Relaxed surfaces of AgLiCdHg2Te4 (P-42m)

Miller indices refer to the conventional cell with roughly a = 6.6 Å, c = 6.5 Å. A slab's termination, or an adsorbate's site, needn't be the most stable one. Unless it was free, the lattice is the bulk crystal's, which may come from another functional.

A (110) slab (3 Ag, 3 Cd, 6 Hg, 3 Li and 12 Te atoms), relaxed in r2SCAN+rVV10 with the first 9 atoms held:
27
Lattice="6.4176 0 0 0 9.3122 0 0 0 26.0643" pbc="T T F"
Te 1.561 0 11.904
Hg 3.209 2.328 11.88
Te 1.561 4.656 11.856
Hg 3.209 6.984 11.88
Ag 0 0 14.208
Li 3.209 0 14.208
Te 4.856 2.304 14.208
Cd 0 4.656 14.208
Te 4.856 7.008 14.208
Te 1.424 0 6.984
Te 1.627 4.656 7.072
Hg 2.797 2.221 7.834
Hg 2.797 7.092 7.834
Ag 0.169 4.656 9.415
Cd 0.086 0 9.461
Li 3.243 4.656 9.456
Te 4.937 2.368 9.621
Te 4.937 6.945 9.621
Te 1.637 0 16.501
Te 1.623 4.656 16.506
Hg 3.328 2.355 16.628
Hg 3.328 6.957 16.628
Cd 5.811 0 18.137
Ag 5.949 4.656 18.234
Li 3.127 4.656 18.86
Te 4.707 2.356 19.091
Te 4.707 6.956 19.091

A (100) slab (4 Ag, 4 Cd, 8 Hg, 4 Li and 16 Te atoms), relaxed in r2SCAN+rVV10 with the first 14 atoms held:
36
Lattice="6.4176 0 0 0 13.1695 0 0 0 27.5695" pbc="T T F"
Te 1.561 1.629 12.156
Te 4.856 4.956 12.156
Te 1.561 8.214 12.156
Te 4.856 11.54 12.156
Ag 0 0 13.785
Li 3.209 0 13.785
Hg 3.209 3.292 13.785
Ag 0 6.585 13.785
Li 3.209 6.585 13.785
Hg 3.209 9.877 13.785
Te 4.856 1.629 15.414
Te 1.561 4.956 15.414
Te 4.856 8.214 15.414
Te 1.561 11.54 15.414
Ag 0.064 0.266 8.224
Hg 3.233 9.596 8.548
Te 4.577 1.987 8.642
Li 4.227 4.796 8.595
Te 1.428 5.076 8.635
Te 5.13 7.771 8.666
Te 1.564 11.547 9.225
Cd 0.13 3.276 10.327
Cd 6.214 9.66 10.48
Hg 3.506 0.29 10.559
Hg 2.914 6.33 10.585
Hg 2.912 6.875 17.011
Hg 3.504 12.915 16.985
Cd 0.204 3.075 17.089
Cd 6.288 9.861 17.242
Te 4.853 4.963 18.345
Te 1.288 1.186 18.903
Te 1.841 8.572 18.928
Te 4.989 11.66 18.934
Hg 3.185 3.011 19.021
Li 2.191 11.38 18.974
Ag 6.354 6.851 19.346

A (101) slab (3 Ag, 3 Cd, 6 Hg, 3 Li and 12 Te atoms), relaxed in r2SCAN+rVV10 with the first 9 atoms held:
27
Lattice="6.5848 0 0 0 9.1948 0 0 0 25.9512" pbc="T T F"
Cd 3.292 2.121 11.838
Te 1.629 4.402 11.796
Li 0 6.719 11.838
Hg 3.292 6.719 11.838
Te 1.629 9.035 11.881
Te 4.956 2.02 14.118
Hg 0 4.361 14.136
Ag 0 8.958 14.136
Te 4.956 6.702 14.155
Te 1.697 4.342 6.813
Te 1.517 9.054 7.107
Li 0.006 2.239 7.311
Hg 2.977 2.087 7.943
Cd 2.563 6.644 8.126
Ag 0.427 4.641 9.293
Te 5.014 6.699 9.45
Te 5.11 2.394 9.625
Hg 6.53 9.118 9.603
Te 1.732 4.347 16.341
Te 1.724 8.862 16.3
Li 0.118 2.007 16.565
Hg 3.359 2.002 16.606
Cd 3.436 6.602 16.665
Ag 6.184 4.4 18.046
Hg 6.131 8.728 18.125
Te 5.022 2.023 18.805
Te 4.844 6.521 19.021

A (001) slab (4 Ag, 4 Cd, 8 Hg, 4 Li and 16 Te atoms), relaxed in r2SCAN+rVV10 with the first 14 atoms held:
36
Lattice="6.5848 0 0 0 13.1695 0 0 0 27.2352" pbc="T T F"
Te 4.956 1.629 11.97
Te 1.629 4.956 11.97
Te 4.956 8.214 11.97
Te 1.629 11.54 11.97
Li 0 0 13.618
Hg 3.292 0 13.618
Hg 0 3.292 13.618
Li 0 6.585 13.618
Hg 3.292 6.585 13.618
Hg 0 9.877 13.618
Te 1.629 1.629 15.265
Te 4.956 4.956 15.265
Te 1.629 8.214 15.265
Te 4.956 11.54 15.265
Li 0 6.585 7.574
Hg 3.292 0 8.568
Te 1.414 1.85 8.658
Te 5.171 11.32 8.658
Te 5.122 4.68 8.775
Hg 3.292 6.585 8.835
Te 1.463 8.49 8.775
Ag 0 0 10.294
Cd 3.153 3.137 10.411
Ag 0 6.585 10.382
Cd 3.432 10.032 10.411
Cd 3.163 3.424 16.828
Cd 3.421 9.745 16.828
Ag 0 0 16.858
Ag 0 6.585 16.928
Te 4.697 1.492 18.469
Hg 6.528 3.41 18.545
Hg 0.057 9.76 18.545
Te 1.887 11.678 18.469
Te 1.871 5.195 18.565
Te 4.714 7.975 18.565
Li 0 0 19.65

A (112) slab (4 Ag, 4 Cd, 8 Hg, 4 Li and 16 Te atoms), relaxed in r2SCAN+rVV10 with the first 14 atoms held:
36
Lattice="9.3122 0 0 0 11.3094 0 0 0 25.0039" pbc="T T F"
Te 0 2.631 11.114
Te 4.656 2.591 11.142
Li 0 5.463 11.163
Cd 0 11.117 11.163
Ag 4.656 11.117 11.163
Hg 2.328 3.546 12.484
Hg 6.984 3.546 12.484
Te 2.304 6.397 12.52
Te 7.008 6.397 12.52
Li 4.656 1.629 13.805
Ag 0 7.283 13.805
Cd 4.656 7.283 13.805
Te 0 10.067 13.784
Te 4.656 10.106 13.756
Te 2.706 2.785 6.915
Te 0.097 6.322 8.309
Hg 2.655 0.604 8.379
Te 4.945 6.718 8.382
Ag 0.904 3.73 8.754
Cd 4.245 4.12 8.81
Hg 2.45 6.895 9.626
Hg 7.532 7.62 9.847
Te 6.996 10.341 9.755
Te 2.345 9.937 10.1
Li 4.972 8.4 10.699
Hg 2.206 0.114 14.521
Te 7.046 2.387 15.101
Te 2.55 2.733 15.285
Cd 9.284 3.939 15.432
Hg 6.777 10.63 15.502
Ag 5.092 4.146 15.702
Li 0.288 9.095 16.414
Te 4.439 6.597 16.504
Te 0.272 6.367 16.556
Hg 7.005 7.373 16.946
Te 7.588 9.983 17.969

A (101) slab (6 Ag, 6 Cd, 12 Hg, 6 Li and 24 Te atoms), relaxed in r2SCAN+rVV10:
54
Lattice="9.1948 0 0 0 13.1695 0 0 0 28.2728" pbc="T T F"
Te 4.264 11.461 6.851
Te 8.947 11.698 7.133
Li 2.173 0.074 7.229
Hg 1.979 10.288 7.911
Cd 6.561 10.855 8.33
Te 6.765 1.523 9.328
Ag 4.625 12.881 9.313
Te 2.479 1.614 9.403
Te 2.238 8.091 9.53
Te 6.665 8.25 9.529
Hg 0.073 0.254 9.598
Hg 9.041 6.957 10.178
Ag 4.511 6.789 10.262
Hg 6.515 3.016 11.63
Cd 2.102 3.178 11.649
Li 6.782 13.108 11.631
Te 4.417 11.423 11.711
Te 8.927 4.745 11.835
Te 9.064 11.418 11.781
Cd 2.146 9.731 11.874
Li 6.694 6.452 12.032
Te 4.374 4.825 12.073
Hg 6.723 9.809 12.073
Hg 4.321 0.08 13.893
Te 1.888 1.512 13.98
Te 6.732 1.51 14.099
Ag 9.028 6.3 14.146
Ag 8.889 12.885 14.127
Te 1.99 8.095 14.174
Te 6.834 8.096 14.293
Hg 4.401 6.665 14.38
Hg 1.999 3.224 16.2
Te 4.348 11.409 16.2
Li 2.028 13.037 16.241
Cd 6.576 3.147 16.399
Te 8.99 11.33 16.438
Te 8.853 4.833 16.492
Te 4.305 4.838 16.562
Li 1.94 6.523 16.642
Hg 2.207 9.601 16.642
Cd 6.62 9.763 16.624
Ag 4.211 0.204 18.011
Hg 8.876 0.372 18.095
Te 6.484 1.506 18.743
Te 2.057 1.665 18.743
Hg 8.649 6.839 18.675
Te 1.957 8.108 18.945
Te 6.243 8.199 18.87
Ag 4.097 6.296 18.96
Cd 2.161 4.27 19.943
Hg 6.743 3.703 20.362
Li 6.549 6.658 21.044
Te 8.97 5.114 21.14
Te 4.458 4.877 21.422
